Relaxed point defects in Hf6C5N (C2/m)

Each is one defect in a periodic cell, named by the atoms that it adds and removes. Nearby atoms may have rearranged, and its site needn't be the most stable one. Unless it was free, the lattice is the bulk crystal's, which may come from another functional.

Yb in place of one Hf atom (C30Hf35N6Yb, net moment 0.5 μB), relaxed in r2SCAN:
72
Lattice="0 9.8078 0 -6.6071 -4.9039 -5.3389 -3.7711 0 10.6769" pbc="T T T"
Yb -5.653 -3.289 -3.991
Hf -5.659 -0.004 -4.012
Hf -5.668 3.263 -4.01
N -7.548 0.002 -2.667
C -4.718 1.641 -2.669
C -7.549 3.264 -2.668
C -4.695 -1.598 -2.634
N -4.692 4.861 -2.631
Hf -6.603 -1.638 -1.332
Hf -3.777 0.005 -1.324
Hf -6.603 1.639 -1.332
Hf -3.773 3.269 -1.333
Hf -6.614 4.906 -1.326
Hf -3.774 6.546 -1.333
C -5.664 -3.269 0.003
C -2.832 -1.635 0.005
C -5.662 0.004 0.005
C -2.827 1.633 0.009
C -5.662 3.269 0.004
C -2.833 4.907 0.002
C -0.001 6.537 -0.002
Hf -7.551 -3.265 1.332
Hf -4.719 -1.636 1.331
Hf -7.544 -0.001 1.326
Hf -1.883 -0.001 1.327
Hf -4.719 1.639 1.332
Hf -7.551 3.268 1.332
Hf -1.883 3.264 1.333
Hf -4.71 4.903 1.325
Hf -1.89 6.542 1.329
C -6.602 -1.635 2.663
N -3.78 -0.001 2.673
C -6.606 1.639 2.671
C -0.99 1.638 2.707
C -3.779 3.269 2.672
N -6.603 4.902 2.663
C -3.767 6.542 2.665
Hf -8.491 -1.641 4.009
Hf -5.666 -0.001 4.01
Hf -8.49 1.637 4.005
Hf -2.833 1.639 4.01
Hf -5.659 3.266 4.005
Hf -8.497 4.903 4.009
Hf -2.835 4.903 4.013
Hf -5.653 6.542 4.001
Hf -2.827 8.171 4.007
C -4.712 -1.631 5.335
C -7.548 0.001 5.336
C -4.723 1.634 5.342
C -7.549 3.268 5.334
C -1.888 3.273 5.344
C -4.711 4.902 5.335
C -7.5 6.536 5.302
C -1.884 6.538 5.336
C -1.888 9.806 5.344
Hf -6.605 -1.637 6.669
Hf -3.77 -0.001 6.665
Hf -6.607 1.638 6.673
Hf -3.777 3.267 6.671
Hf -6.598 4.904 6.661
Hf -3.774 6.542 6.668
N -5.66 0.002 8.002
C -2.828 1.638 8.005
C -5.66 3.265 8.002
N -2.829 4.908 8.002
C -5.663 6.543 7.999
C -2.828 8.166 8.002
Hf -4.711 1.639 9.35
Hf -4.722 4.908 9.347
Hf -4.716 8.168 9.34
C -3.794 3.309 10.644
C -3.795 9.768 10.642

Yb in place of one C atom (C29Hf36N6Yb), relaxed in r2SCAN:
72
Lattice="0 9.8078 0 -6.6071 -4.9039 -5.3389 -3.7711 0 10.6769" pbc="T T T"
C -6.602 -4.845 -5.331
Hf -5.676 3.242 -4.007
Hf -5.635 0.126 -3.933
Hf -5.43 -3.544 -3.594
C -7.508 -3.238 -2.692
C -4.735 1.632 -2.681
C -7.541 3.283 -2.655
C -4.715 -1.638 -2.646
N -4.642 4.791 -2.544
Hf -6.607 -1.631 -1.325
Hf -3.836 -0.025 -1.307
Hf -6.616 1.665 -1.315
Hf -3.752 3.259 -1.301
Hf -6.638 4.869 -1.252
Hf -3.732 6.571 -1.23
C -5.663 -3.256 0.031
C -2.814 -1.609 0.017
C -5.653 0.018 0.005
C -2.767 1.657 0.002
C -5.659 3.28 0.02
C -2.82 4.919 0.025
C 0.001 6.56 0
Hf -7.546 -3.255 1.306
Hf -4.696 -1.612 1.337
Hf -7.53 0.048 1.281
Hf -1.846 0.043 1.314
Hf -4.731 1.651 1.328
Hf -7.549 3.28 1.342
Hf -4.749 4.945 1.348
Hf -1.894 6.567 1.35
Hf -2.05 3.354 1.459
C -6.568 -1.6 2.634
N -9.419 0.034 2.639
N -3.765 0.02 2.671
C -6.594 1.67 2.659
C -3.776 3.296 2.682
N -6.61 4.923 2.675
N -0.951 4.927 2.689
C -3.78 6.57 2.683
Hf -8.271 -1.511 3.803
Hf -5.612 0.051 3.993
Hf -8.484 1.666 3.989
Hf -2.829 1.652 4.025
Hf -5.67 3.292 3.999
Hf -8.517 4.938 4.022
Hf -2.839 4.941 4.041
Hf -5.635 6.556 4.013
Hf -2.829 8.183 4.002
C -7.645 -3.228 5.341
Yb -10.192 -2.363 5.304
C -4.721 -1.619 5.327
C -7.564 0.017 5.31
C -1.888 0.018 5.345
C -4.712 1.651 5.316
C -7.557 3.294 5.319
C -1.885 3.29 5.338
C -4.725 4.924 5.332
C -1.886 6.558 5.338
Hf -6.647 -1.639 6.641
Hf -3.75 -0.022 6.614
Hf -6.639 1.666 6.581
Hf -6.539 4.881 6.649
Hf -3.771 3.274 6.67
Hf -3.766 6.569 6.658
N -5.73 -0.078 7.913
C -5.679 3.271 7.975
C -5.647 6.536 8.023
C -2.839 8.192 7.999
C -2.87 1.68 8.054
Hf -4.972 1.413 9.009
Hf -4.757 5.006 9.287
Hf -4.707 8.153 9.342

Yb in place of one N atom (C30Hf36N5Yb), relaxed in r2SCAN:
72
Lattice="0 9.8078 0 -6.6071 -4.9039 -5.3389 -3.7711 0 10.6769" pbc="T T T"
Hf -5.525 -0.053 -4.114
Hf -5.657 -3.279 -4.025
Hf -5.684 3.219 -4.004
C -7.541 -3.304 -2.669
C -4.709 -1.646 -2.693
C -4.722 1.645 -2.67
C -7.541 3.205 -2.67
N -4.72 4.9 -2.673
Hf -3.792 0.016 -1.364
Hf -3.785 6.528 -1.418
Hf -6.534 -1.757 -1.272
Hf -3.704 3.302 -1.344
Hf -6.602 4.918 -1.323
Hf -6.316 1.869 -1.053
C -2.872 -1.553 -0.099
C -5.635 0.005 0.014
C -8.457 1.599 -0.045
C -2.802 1.634 0.009
C -8.474 4.891 0.006
C -2.817 4.914 -0.023
C -5.656 6.537 -0.007
C -5.576 3.359 0.09
Hf -2.03 6.768 0.978
Hf -1.897 3.151 1.246
Hf -7.548 -3.282 1.344
Hf -4.742 -1.615 1.34
Hf -7.543 -0.003 1.297
Hf -1.858 0.012 1.318
Hf -4.674 1.622 1.412
Hf -7.544 3.296 1.379
Hf -4.643 4.925 1.364
C -9.426 -3.284 2.667
C -6.584 -1.652 2.669
N -9.429 -0.014 2.666
N -3.764 -0.01 2.679
C -6.599 1.623 2.68
C -9.425 3.253 2.653
C -3.773 3.252 2.703
N -6.605 4.893 2.679
C -3.69 6.517 2.677
Yb -1.235 5.547 2.897
Hf -8.481 -1.662 3.976
Hf -5.651 -0.022 4.008
Hf -8.484 1.628 3.985
Hf -2.817 1.62 4.019
Hf -5.717 3.208 4.022
Hf -8.493 4.893 4.017
Hf -5.693 6.547 4
Hf -2.804 8.137 4.006
Hf -3.138 4.777 4.235
C -10.362 -1.651 5.312
C -7.542 -0.021 5.324
C -4.72 1.603 5.346
C -7.558 3.255 5.34
C -7.541 6.517 5.327
C -4.704 8.161 5.331
C -1.896 3.247 5.36
C -4.798 4.869 5.402
Hf -3.762 -0.013 6.649
Hf -6.58 -1.668 6.651
Hf -6.59 1.631 6.674
Hf -3.786 3.212 6.725
Hf -6.631 4.884 6.675
Hf -3.781 6.546 6.698
N -5.651 -0.006 7.987
C -5.658 3.253 8.002
C -5.652 6.535 7.975
Hf -4.691 1.617 9.327
Hf -4.698 4.898 9.339
Hf -4.69 8.21 9.272
C -3.775 6.536 10.651
C -3.769 9.798 10.663
